Relaxed structures: AuMg on amorphous Al2O3

The learned potential PET-MAD made the oxide and the electrode by melting and quenching. DFT then relaxed the atoms toward forces of 0.1 eV/Å.

A periodic stack of oxide and electrode (Al58Au30Mg30O87), relaxed in r2SCAN:
205
Lattice="10.5 0 0 0 10.5 0 0 0 28.304" pbc="T T T"
Al 2.246 5.874 0.1
Al 2.852 8.856 0.054
O 4.196 9.89 0.161
O 8.677 2.025 0.307
O 0.58 6.296 0.385
Al 1.323 2.672 0.478
O 6.238 6.333 0.509
O 8.67 7.985 0.482
Al 8.155 9.747 0.566
O 8.819 5.47 0.711
O 3.073 2.116 0.771
Al 4.438 0.921 0.854
O 10.445 3.567 1.249
O 0.688 0.976 1.304
Al 4.96 5.391 1.276
Al 7.335 7.317 1.45
O 1.944 8.653 1.466
O 3.327 5.925 1.61
O 6.745 8.939 1.635
Al 10.292 5.28 1.822
O 8.375 0.212 2.086
Al 8.997 1.912 2.08
O 5.581 0.942 2.21
O 7.669 3.006 2.662
O 5.658 4.645 2.677
Al 6.731 10.111 2.939
Al 0.746 0.629 3.039
O 0.998 5.839 3.025
O 7.274 6.615 3.08
Al 1.958 8.936 3.114
Al 7.549 4.746 3.247
Al 2.692 6.056 3.24
Al 6.258 2.136 3.337
O 9.291 5.072 3.416
O 10.171 1.932 3.514
O 2.409 0.136 3.578
O 0.24 9.46 3.563
O 2.706 7.645 4.045
O 7.048 0.836 4.281
O 3.235 4.74 4.268
O 5.931 8.967 4.255
O 4.993 2.751 4.378
Al 5.06 4.549 4.378
Al 0.012 5.731 4.534
Al 6.5 7.294 4.506
O 6.953 4.387 4.902
O 5.185 6.231 5.062
Al 10.492 2.62 5.173
Al 10.446 9.024 5.261
Al 2.416 0.401 5.399
O 0.684 4.318 5.438
O 0.328 7.263 5.404
O 1.419 1.76 5.576
O 4.145 0.538 5.814
Al 2.291 7.748 5.837
Al 5.18 9.585 5.814
Al 7.722 0.865 5.93
O 8.901 2.352 5.936
Al 2.476 4.433 5.895
O 1.59 9.401 5.932
Al 4.815 2.182 6.045
O 7.487 7.325 5.97
O 9.068 9.854 5.995
Al 7.609 3.554 6.325
O 4.058 8.325 6.368
O 2.767 6.13 6.526
O 6.499 2.177 6.604
O 3.818 3.515 6.676
Al 4.5 6.632 6.674
O 6.662 10.004 6.706
Al 7.946 8.807 6.899
O 7.926 4.705 7.59
Al 7.397 6.376 7.574
O 5.651 6.37 7.931
O 8.21 7.801 8.289
Mg 3.98 3.266 8.766
Au 2.401 1.213 9.172
Mg 8.085 3.991 9.568
Mg 0.702 3.345 9.854
Mg 5.255 6.268 9.911
Mg 8.606 8.132 10.205
Mg 3.43 9.503 10.353
Au 2.901 4.774 10.601
Au 1.005 8.185 10.717
Mg 0.506 0.284 10.826
Mg 6.278 0.946 10.931
Au 5.773 3.722 10.862
Au 9.638 5.655 10.947
Au 8.842 1.84 11.147
Au 6.069 8.608 11.204
Mg 3.358 2.252 11.666
Au 3.561 7.099 11.832
Mg 7.294 6.237 12.202
Mg 1.346 5.676 12.663
Au 4.357 10.394 12.696
Mg 10.452 2.945 12.967
Au 9.831 7.723 13.028
Mg 7.266 3.197 13.118
Mg 4.612 4.845 13.059
Au 1.639 0.897 13.346
Mg 2.074 8.735 13.265
Mg 9.128 0.206 13.39
Au 9.274 5.126 13.942
Mg 5.172 8.012 13.869
Au 2.382 3.544 14.062
Au 4.898 2.353 14.332
Au 6.529 10.406 14.452
Au 6.638 5.886 14.816
Au 3.112 6.31 14.78
Au 0.35 9.493 15.046
Mg 8.188 8.137 15.149
Mg 3.572 0.125 15.296
Au 8.805 2.688 15.314
Mg 0.51 6.786 15.546
Mg 0.759 1.718 15.838
Au 8.613 0.108 16.302
Mg 4.802 4.628 16.407
Au 2.468 8.455 16.527
Mg 6.338 1.633 16.563
Au 5.013 7.543 16.566
Au 1.957 4.514 16.665
Mg 8.71 4.947 16.691
Au 3.672 2.257 17.156
Au 9.335 7.439 17.716
Mg 0.367 9.691 17.747
Mg 6.959 9.092 17.847
Au 4.42 10.078 17.842
Mg 9.009 1.967 18.188
Au 6.776 6.323 18.232
Au 6.794 3.61 18.378
Au 1.359 1.551 18.484
Au 0.109 4.056 18.621
Mg 1.445 6.5 18.61
Mg 5.204 1.674 19.422
Mg 8.855 5.548 19.822
Al 6.229 5.616 20.591
O 1.82 6.325 20.598
O 4.651 5.01 20.964
O 9.445 7.154 21.039
O 5.644 1.478 21.322
O 6.421 7.304 21.402
O 7.691 5 21.472
Al 3.221 5.737 21.53
Al 0.471 6.626 21.703
Al 8.088 7.827 21.906
O 7.782 9.509 22.119
Al 6.539 0.173 22.229
O 10.379 5.075 22.533
O 3.702 7.16 22.558
Al 5.282 7.873 22.617
Al 5.519 2.543 22.764
Al 8.652 4.969 22.911
O 5.098 9.647 22.868
O 2.473 5.029 23.009
O 0.968 7.504 23.153
O 6.876 1.46 23.426
O 4.109 1.76 23.631
O 5.673 4.036 23.603
O 8.635 6.856 23.666
Al 0.986 4.602 23.829
Al 2.534 6.719 23.944
O 8.703 3.668 24.04
O 6.068 7.131 24.009
Al 4.085 10.461 24.045
Al 5.483 5.483 24.482
O 2.389 0.351 24.62
Al 7.946 2.23 24.57
O 1.142 2.992 24.605
Al 10.284 7.219 24.617
Al 2.673 2.131 24.652
O 1.038 5.955 25.005
O 2.962 8.312 24.995
O 3.901 5.947 25.121
O 0.015 9.026 25.12
Al 7.499 7.234 25.204
O 9.305 1.232 25.307
Al 1.694 9.456 25.442
O 7.655 9.105 25.501
O 5.035 0.075 25.561
O 6.694 5.641 25.833
Al 9.165 9.981 25.831
O 6.837 2.192 25.949
Al 10.43 2.567 25.92
Al 5.158 1.759 26.029
O 3.639 2.657 26.043
Al 4.021 7.369 26.125
O 9.153 6.969 26.167
Al 6.192 9.563 26.495
O 5.554 7.985 26.569
O 9.746 3.897 26.72
O 0.895 1.784 27.211
O 1.732 9.666 27.202
Al 6.367 5.159 27.455
O 3.035 7.234 27.58
O 9.528 10.056 27.586
O 7.003 0.078 27.71
Al 7.1 1.968 27.754
Al 3.689 3.226 27.763
O 5.227 1.953 27.859
Al 9.551 6.741 27.878
Al 0.565 0.226 28.01
O 7.206 3.771 27.977
O 2.162 4.151 28.023
O 4.715 4.639 27.971
Al 8.982 3.794 28.248

A periodic stack of oxide and electrode (Al58Au30Mg30O87), relaxed in r2SCAN:
205
Lattice="10.5 0 0 0 10.5 0 0 0 27.3685" pbc="T T T"
O 9.837 0.93 0
O 7.04 2.473 0.266
O 2.296 1.759 0.38
O 6.699 7.542 0.425
O 2.097 9.838 0.568
Al 2.035 7.945 0.668
Al 8.166 1.169 0.773
Al 0.221 9.969 0.865
O 3.934 8.026 0.984
O 4.982 3.59 1.103
Al 6.798 4.173 1.092
O 0.135 3.145 1.208
Al 1.256 4.624 1.26
O 2.122 6.312 1.434
O 0.423 8.285 1.591
Al 2.346 0.768 1.82
O 10.233 5.379 1.949
O 6.367 5.596 2.21
Al 7.024 7.208 2.175
O 0.722 0.43 2.449
O 8.523 0.713 2.387
Al 9.555 3.802 2.433
Al 3.959 3.336 2.526
O 7.813 3.735 2.467
Al 10.309 6.994 2.612
O 2.428 4.218 2.672
Al 4.305 8.272 2.687
O 3.554 1.605 2.939
O 8.592 7.327 3.005
O 6.03 8.434 2.99
Al 2.507 5.942 3.096
Al 9.849 1.015 3.467
O 3.936 6.778 3.627
O 3.558 9.538 3.661
O 9.906 2.777 3.834
Al 6.676 4.537 3.778
O 4.847 4.03 3.906
O 1.094 6.663 3.854
Al 4.187 0.809 4.467
O 5.96 0.335 4.589
Al 6.238 9.127 4.647
O 9.069 5.262 4.68
O 6.622 6.109 4.772
Al 8.345 6.865 4.825
O 7.293 3.262 4.971
O 9.694 0.308 5.096
Al 4.948 6.531 5.141
Al 9.044 3.62 5.18
O 7.701 8.565 5.312
Al 3.26 8.968 5.433
Al 6.576 1.767 5.604
O 4.839 2.161 5.63
Al 4.013 3.707 5.605
Al 0.877 6.791 5.617
O 9.865 7.649 5.604
O 4.936 8.278 5.565
O 3.14 0.179 5.822
Al 9.222 9.269 5.901
O 2.459 2.996 6.134
O 2.269 7.755 6.129
O 4.146 5.37 6.156
O 1.174 5.357 6.518
O 9.877 3.013 6.571
Al 9.639 1.17 6.89
O 7.677 1.351 6.879
Al 2.65 1.397 7.073
Al 0.995 3.68 7.102
O 0.914 1.288 7.478
Mg 2.815 6.108 7.52
O 9.438 9.936 7.461
Mg 6.87 1.337 8.738
Au 4.008 1.99 9.096
Mg 9.317 9.512 9.327
Au 1.899 3.949 9.448
Mg 0.972 1.377 9.479
Au 5.029 4.497 9.849
Au 10.157 5.385 9.8
Au 3.025 6.632 10.12
Au 1.519 9.033 10.186
Mg 4.075 10.044 10.153
Au 8.283 7.253 10.44
Au 6.744 9.552 10.446
Mg 7.755 4.182 10.521
Au 8.887 1.478 10.605
Mg 5.582 7.03 11.042
Mg 3.416 3.038 11.714
Mg 6.277 1.541 11.818
Mg 0.083 7.211 11.771
Mg 0.201 10.438 12.034
Au 1.706 5.094 12.338
Mg 10.203 3.136 12.544
Au 5.83 4.638 12.578
Mg 2.855 7.926 12.594
Au 5.057 9.633 12.729
Au 8.605 5.432 12.927
Mg 7.66 8.533 13.26
Au 8.45 0.772 13.383
Au 4.796 2.451 14.022
Au 4.993 7.181 14.098
Au 0.832 8.755 14.051
Au 1.93 2.651 14.206
Mg 3.111 0.146 14.335
Mg 3.532 4.915 14.274
Mg 7.536 3.289 14.36
Mg 0.285 6.099 14.646
Mg 0.172 0.796 14.915
Mg 6.156 0.494 15.331
Au 8.253 6.913 15.42
Au 8.539 9.787 15.845
Mg 2.927 7.694 15.97
Mg 5.832 5.623 16.245
Au 6.064 8.532 16.441
Mg 3.731 2.379 16.512
Mg 0.776 3.677 16.514
Au 8.727 4.396 16.687
Au 6.336 2.868 16.873
Au 3.086 5.061 16.868
Au 0.542 9.088 16.858
Mg 8.854 1.685 17.08
Au 3.854 10.128 17.273
Au 1.397 1.228 17.374
Au 0.613 6.387 17.411
Mg 8.873 7.991 18.198
Au 4.426 7.057 18.357
Au 7.124 5.917 18.689
Mg 4.955 4.338 18.804
Mg 2.152 8.449 18.921
Mg 5.963 9.018 19.105
Mg 9.573 5.024 19.213
Al 2.816 0.938 19.507
O 7.805 8.719 19.965
O 4.341 1.679 20.29
O 2.082 9.963 20.262
O 7.454 1.114 20.366
O 9.897 0.872 20.736
O 1.991 2.166 20.69
O 9.87 3.639 20.653
O 4.652 4.274 20.764
O 5.301 9.777 20.823
Al 8.557 10.07 20.85
Al 8.779 2.234 20.899
Al 5.78 0.955 21.005
Al 7.474 7.016 20.954
Al 3.539 2.979 21.249
Al 0.712 10.314 21.255
Al 0.907 3.307 21.462
O 5.597 7.125 21.459
O 10.061 8.987 21.485
O 2.202 4.451 21.816
Al 5.475 5.396 21.786
O 7.203 5.154 21.858
Al 4.768 8.592 21.964
O 8.341 2.568 22.608
O 8.14 10.171 22.587
O 5.981 1.494 22.659
O 8.014 7.52 22.653
O 1.093 0.069 23.009
Al 8.123 4.284 23.026
O 3.243 8.684 22.954
O 3.775 2.855 23.056
Al 9.254 8.745 23.082
O 0.61 2.797 23.192
Al 3.147 4.489 23.289
Al 7.644 1.11 23.52
O 4.715 5.329 23.452
O 5.599 8.928 23.514
O 9.544 4.957 23.843
Al 1.727 9.093 23.765
Al 6.973 7.997 24.019
Al 0.406 1.289 24.096
Al 4.995 1.967 24.094
O 0.247 8.164 24.051
Al 0.463 4.112 24.363
Al 4.153 9.402 24.493
O 9.267 0.841 24.596
O 7.254 4.301 24.586
O 2.028 4.971 24.56
O 3.985 0.67 24.731
O 8.284 8.845 24.862
O 6.54 1.103 24.972
Al 5.615 5.055 25.03
O 6.534 6.73 25.208
O 2.506 9.402 25.316
O 1.364 1.48 25.545
O 4.987 3.344 25.497
Al 8.733 4.636 25.618
O 10.128 3.526 25.845
Al 0.043 7.652 25.757
O 5.139 8.989 25.996
Al 8.954 10.204 25.952
O 9.305 6.419 26.061
Al 2.556 5.586 26.191
O 4.31 6.038 26.236
Al 5.986 0.035 26.277
Al 2.8 0.568 26.281
O 1.608 7.104 26.443
Al 7.666 6.732 26.585
O 10.172 9.11 26.664
Al 0.713 2.458 27.01
Al 5.018 7.545 26.999
O 4.691 0.897 27.144
Al 5.295 2.538 27.071
O 1.877 4.255 27.055
O 7.544 5.006 27.056
O 7.54 10.344 27.09

A periodic stack of oxide and electrode (Al58Au30Mg30O87), relaxed in r2SCAN:
205
Lattice="10.5 0 0 0 10.5 0 0 0 28.0833" pbc="T T T"
O 8.218 8.13 0.251
Al 10.029 7.804 0.37
O 6.207 10.371 0.377
O 0.837 0.9 0.499
O 8.337 1.872 0.562
O 5.531 7.247 0.571
Al 6.521 5.73 0.795
Al 6.595 8.65 0.953
Al 3.812 6.217 1.216
Al 2.454 1.343 1.278
Al 9.869 1.555 1.284
O 5.015 4.808 1.269
Al 2.317 8.821 1.514
O 0.761 7.891 1.683
Al 7.191 0.758 1.759
O 3.106 2.749 2.089
O 6.044 2.025 2.192
O 7.391 6.196 2.177
Al 4.897 3.291 2.287
O 2.411 5.417 2.278
O 3.484 7.735 2.317
O 2.471 10.4 2.344
O 8.985 0.542 2.535
O 6.91 9.476 2.522
O 0.076 2.542 2.603
Al 1.138 6.52 2.881
O 10.148 5.602 3.049
Al 2.585 3.928 3.295
Al 8.451 6.034 3.449
Al 10.076 1.09 3.792
O 4.311 4.085 3.825
Al 10.092 3.851 3.865
Al 2.378 0.122 4.116
Al 3.704 7.689 4.184
Al 6.966 8.858 4.153
O 8.415 4.493 4.39
O 1.764 7.321 4.35
O 5.545 7.867 4.449
O 1.299 4.166 4.495
O 8.23 7.5 4.464
O 2.808 1.681 4.648
O 0.635 10.425 4.652
O 3.41 9.396 4.824
O 9.801 2.331 4.934
O 6.946 10.204 5.448
Al 4.587 4.597 5.496
O 3.954 6.347 5.487
O 5.431 2.421 5.835
Al 3.743 2.038 6.06
Al 7.741 4.436 6.057
O 6.148 5.262 6.054
Al 5.542 7.061 6.088
Al 1.241 7.409 6.067
Al 8.643 7.247 6.212
Al 1.604 4.315 6.264
O 10.096 8.215 6.252
Al 6.746 1.435 6.38
O 3.276 3.752 6.418
Al 0.312 9.85 6.39
Al 3.454 9.563 6.63
Al 9.727 2.27 6.685
O 7.974 2.741 6.684
O 8.825 5.611 6.807
O 7.11 7.788 6.848
O 1.824 8.952 6.83
O 1.24 5.905 6.858
O 4.838 8.584 7.026
Al 6.436 9.397 7.043
O 3.531 0.714 7.225
O 0.351 3.484 7.151
O 10.137 0.67 7.308
O 6.586 0.426 7.84
Mg 10.288 5.167 8.185
Mg 3.685 1.122 9.232
Mg 10.278 0.871 9.43
Mg 6.611 0.62 9.822
Mg 9.197 7.896 9.803
Mg 2.887 4.062 10.357
Au 0.772 6.233 10.439
Au 0.303 3.451 10.489
Au 5.274 2.916 10.571
Au 0.967 9.086 10.586
Au 8.194 2.598 10.827
Mg 3.091 7.366 11.149
Au 2.003 1.287 11.244
Au 8.702 10.055 11.175
Au 4.439 9.947 11.263
Mg 8.852 5.29 11.499
Mg 6.561 8.346 11.996
Mg 10.134 1.589 12.523
Au 6.683 0.983 12.632
Au 4.112 4.973 12.582
Mg 10.273 8.388 12.807
Mg 3.974 2.084 12.927
Mg 1.259 4.728 12.864
Mg 6.564 3.637 13.012
Mg 2.375 9.861 13.128
Au 4.204 7.819 13.477
Au 9.172 3.826 13.74
Au 6.391 6.166 13.867
Au 8.089 9.372 14.142
Au 9.047 6.557 14.331
Au 1.531 7.007 14.436
Mg 5.419 10.096 14.489
Au 0.338 0.2 14.656
Au 2.446 3.332 14.898
Mg 8.033 1.463 14.979
Mg 3.908 5.534 15.367
Au 5.476 2.708 15.519
Au 3.277 0.784 15.589
Mg 0.359 5.008 15.808
Mg 10.153 8.443 15.91
Mg 3.027 8.688 15.881
Mg 7.612 4.418 16.036
Au 10.191 2.434 16.245
Mg 6.996 7.816 16.176
Au 5.224 9.817 17.206
Au 1.054 0.11 17.37
Au 8.963 6.404 17.441
Au 1.637 7.026 17.474
Mg 2.635 2.675 17.565
Au 4.569 7.106 17.667
Au 4.98 4.252 17.864
Mg 6.314 1.747 17.985
Au 0.675 4.428 18.423
Mg 9.54 1.117 18.631
Au 8.43 3.552 18.642
Au 7.538 9.592 18.568
Mg 10.141 8.529 18.812
Mg 2.877 9.455 18.806
Mg 6.768 5.949 19.095
Mg 3.063 5.61 19.325
O 9.669 0.804 20.809
O 10.304 8.899 20.822
O 2.484 9.562 20.82
Al 8.492 9.907 20.802
Al 8.237 2.2 20.937
O 6.918 6.139 21.102
O 3.14 6.453 21.23
Al 0.822 10.403 21.318
O 4.697 1.385 21.444
O 7.273 0.644 21.461
O 1.422 1.765 21.524
O 6.936 3.492 21.455
O 5.203 8.775 21.5
Al 3.399 8.231 21.568
O 9.598 6.023 21.695
O 9.302 3.366 21.842
O 3.638 3.618 21.826
Al 8.134 4.9 21.797
Al 5.37 3.022 21.931
Al 6.556 7.627 21.923
Al 5.702 10.498 21.945
Al 3.082 1.879 21.977
Al 9.686 7.732 21.966
O 8.077 8.553 22.028
Al 0.401 2.996 22.377
Al 2.83 5.123 22.382
O 1.148 4.624 22.747
O 0.898 10.057 23.09
O 3.091 8.092 23.328
Al 10.207 5.668 23.475
O 0.132 7.457 23.479
O 8.294 5.328 23.61
O 6.047 7.263 23.625
O 3.015 1.298 23.662
O 5.435 2.859 23.698
O 5.466 10.479 23.691
O 3.779 5.414 23.891
O 0.378 2.354 24.052
Al 1.465 8.483 24.136
Al 4.323 7.093 24.227
Al 1.405 0.798 24.331
Al 4.592 1.453 24.533
Al 7.153 6.191 24.639
Al 4.821 4.166 24.773
O 0.027 5.142 25.229
Al 5.655 9.548 25.215
O 5.908 5.304 25.42
O 1.624 9.785 25.376
O 3.89 2.917 25.572
Al 0.268 3.276 25.627
O 1.923 7.213 25.575
O 4.5 8.168 25.663
O 7.261 9.338 25.731
O 8.321 6.801 25.865
O 4.81 0.399 25.984
O 1.305 1.552 26.145
O 9.221 3.469 26.508
Al 8.447 8.482 26.549
Al 1.388 5.819 26.612
Al 2.679 2.584 26.736
O 1.638 4.016 26.724
Al 9.096 5.348 26.675
Al 3.074 7.952 26.731
Al 1.073 10.278 27.016
O 6.218 2.479 27.095
O 10.146 9.083 27.13
Al 5.29 1.104 27.52
Al 7.752 3.085 27.489
O 10.387 6.246 27.613
O 7.682 4.877 27.818
O 2.886 6.481 27.763
O 2.416 9.215 27.858
O 3.519 1.563 27.958

A periodic stack of oxide and electrode (Al58Au30Mg30O87), relaxed in r2SCAN:
205
Lattice="10.5 0 0 0 10.5 0 0 0 27.25" pbc="T T T"
O 8.671 5.782 0.05
O 8.024 0.3 0.311
O 7.855 2.913 0.517
Al 4.688 5.065 0.552
Al 7.442 6.977 0.71
O 5.129 3.299 0.761
O 5.676 6.467 0.779
O 2.97 5.183 1.027
O 4.368 0.635 1.119
O 3.534 8.441 1.125
O 0.418 6.333 1.35
Al 1.878 7.538 1.285
Al 2.677 10.09 1.315
Al 0.513 2.024 1.461
O 6.802 8.474 1.681
Al 6.683 3.117 1.759
O 1.199 9.084 1.945
Al 8.281 0.606 1.989
O 1.935 1.066 2.016
O 1.338 3.44 1.958
Al 5.089 7.984 1.981
O 8.201 6.621 2.376
O 6.748 1.419 2.548
O 9.637 1.677 2.513
Al 1.925 5.024 2.577
Al 5.138 0.67 2.731
O 9.004 9.681 2.675
Al 9.874 6.234 2.807
O 6.479 4.405 2.864
O 2.37 6.757 2.868
Al 8.002 8.312 3.038
Al 2.502 2.404 3.18
O 5.018 9.486 3.166
O 4.992 6.949 3.5
O 3.093 4.076 3.593
Al 0.326 9.114 3.584
O 4.077 1.637 3.75
O 0.377 5.148 3.751
O 9.735 7.662 3.941
Al 6.222 5.715 3.969
Al 10.1 1.499 4.207
O 1.254 2.042 4.414
Al 3.097 7.329 4.382
O 1.843 8.709 4.551
O 7.265 8.328 4.689
Al 5.589 9.039 4.814
O 10.225 10.336 4.804
O 8.766 2.131 5.179
Al 3.659 4.495 5.22
O 7.663 5.755 5.186
O 5.816 0.241 5.372
O 5.32 5.024 5.404
O 2.538 5.876 5.44
Al 0.812 5.251 5.486
Al 8.775 7.271 5.534
Al 4.46 1.607 5.567
O 4.098 8.41 5.56
Al 7.217 1.301 5.816
O 6.072 2.623 5.847
Al 2.626 9.39 6.013
O 2.963 0.615 6.125
O 3.331 3.008 6.092
Al 6.849 4.265 6.054
Al 1.742 2.081 6.162
O 10.245 6.393 6.239
O 0.613 3.693 6.315
Al 9.695 10.327 6.538
Al 9.599 2.83 6.742
O 9.397 8.584 6.759
O 0.195 1.323 6.932
O 8.108 0.468 7.067
O 8.125 3.727 7.183
O 1.679 8.732 7.333
Al 0.271 7.604 7.496
Mg 7.339 0.432 8.931
Mg 7.6 3.55 9.116
Mg 2.702 8.27 9.093
Au 0.928 6.151 9.411
Au 5.159 2.268 9.508
Au 4.915 9.909 9.575
Mg 3.348 4.812 9.695
Mg 0.221 3.635 10.016
Au 8.696 5.778 10.148
Mg 6.206 7.489 10.089
Mg 2.802 0.831 10.636
Mg 9.754 8.253 10.551
Au 8.971 1.714 10.72
Au 5.92 4.792 10.862
Au 7.325 9.685 11.355
Au 3.945 6.716 11.61
Au 1.861 8.844 11.573
Au 3.437 3.175 11.853
Mg 5.933 1.95 12.117
Mg 1.411 5.899 12.15
Mg 4.605 9.229 12.3
Mg 8.528 4.075 12.404
Au 0.615 2.899 12.538
Au 7.416 6.829 12.491
Mg 0.094 0.189 12.608
Au 10.18 7.95 13.165
Au 2.854 0.718 13.425
Au 8.103 1.088 13.429
Mg 5.335 5.032 13.454
Mg 7.885 9.024 14.134
Au 10.47 5.176 14.322
Mg 2.381 3.808 14.367
Au 3.076 6.393 14.412
Au 5.474 7.892 14.523
Au 4.695 2.591 14.619
Mg 1.867 8.883 14.562
Au 7.317 3.373 14.847
Mg 7.894 5.967 15.025
Mg 9.919 2.633 15.12
Mg 4.905 10.386 15.114
Au 10.104 10.448 15.382
Au 9.979 7.489 15.921
Mg 2.166 1.087 16.072
Mg 7.623 0.852 16.159
Mg 1.554 5.937 16.606
Mg 5.776 4.383 16.833
Mg 3.939 7.889 16.811
Au 3.037 3.544 17.066
Au 6.495 6.925 17.117
Au 5.026 1.652 17.276
Au 8.351 3.06 17.504
Au 1.495 9.306 17.456
Au 0.457 3.731 17.742
Au 6.044 9.58 17.743
Mg 8.98 5.829 17.835
Au 8.902 9.209 17.852
Mg 10.269 0.998 18.163
Mg 3.627 10.359 18.651
Mg 7.115 1.137 19.041
Mg 6.9 7.902 19.626
O 9.194 6.386 19.72
Al 9.73 8.114 19.965
O 10.465 0.881 20.21
O 2.892 0.513 20.392
Al 1.249 10.241 20.595
O 7.669 1.903 20.808
O 0.85 8.465 20.784
Al 9.169 5.159 20.972
O 8.376 8.574 21.038
Al 9.396 1.882 21.134
O 4.9 3.075 21.207
O 10.019 3.554 21.215
O 7.393 4.661 21.205
Al 3.522 1.895 21.257
O 6.04 7.469 21.507
Al 6.638 3.108 21.566
O 0.668 5.89 21.567
O 2.503 3.312 21.658
Al 1.032 4.193 21.898
Al 1.812 7.288 21.87
O 3.222 5.972 22.01
O 3.337 8.421 22.076
Al 3.987 4.354 22.184
Al 7.221 8.698 22.309
Al 7.09 6.064 22.425
O 1.405 0.012 22.456
Al 4.529 7.104 22.54
O 8.869 5.941 22.57
O 3.956 1.024 22.819
O 9.335 1.204 22.848
O 5.501 5.322 22.805
Al 3.064 9.97 22.855
O 6.75 10.203 22.899
O 6.539 2.397 23.299
Al 7.658 1.001 23.522
Al 10.368 6.134 23.486
O 0.642 4.474 23.596
O 1.062 7.503 23.607
O 7.238 7.542 23.645
Al 0.301 0.632 23.671
O 4.146 3.671 23.888
Al 4.868 2.068 23.953
O 4.706 7.014 24.389
O 3.025 9.378 24.53
O 0.911 2.01 24.646
Al 4.961 5.187 24.643
Al 0.177 3.603 25.017
O 9.661 6.037 25.113
Al 1.438 8.528 25.07
O 0.504 10.076 25.083
O 7.931 0.704 25.244
Al 6.314 7.525 25.154
O 6.623 5.511 25.332
O 8.957 3.374 25.423
O 4.676 1.286 25.574
Al 8.273 5.033 25.757
O 5.642 9.271 25.784
Al 4.072 10.043 25.784
Al 1.323 1.043 26.122
O 4.031 4.865 26.134
Al 7.31 9.798 26.325
O 0.856 4.591 26.358
O 7.596 8.02 26.406
Al 8.591 1.86 26.588
O 1.243 7.534 26.567
O 2.58 2.487 26.783
Al 2.475 4.254 26.843
Al 10.456 6.177 26.798
O 2.547 10.377 26.768
O 10.424 1.609 27.1
Al 4.226 1.974 27.21
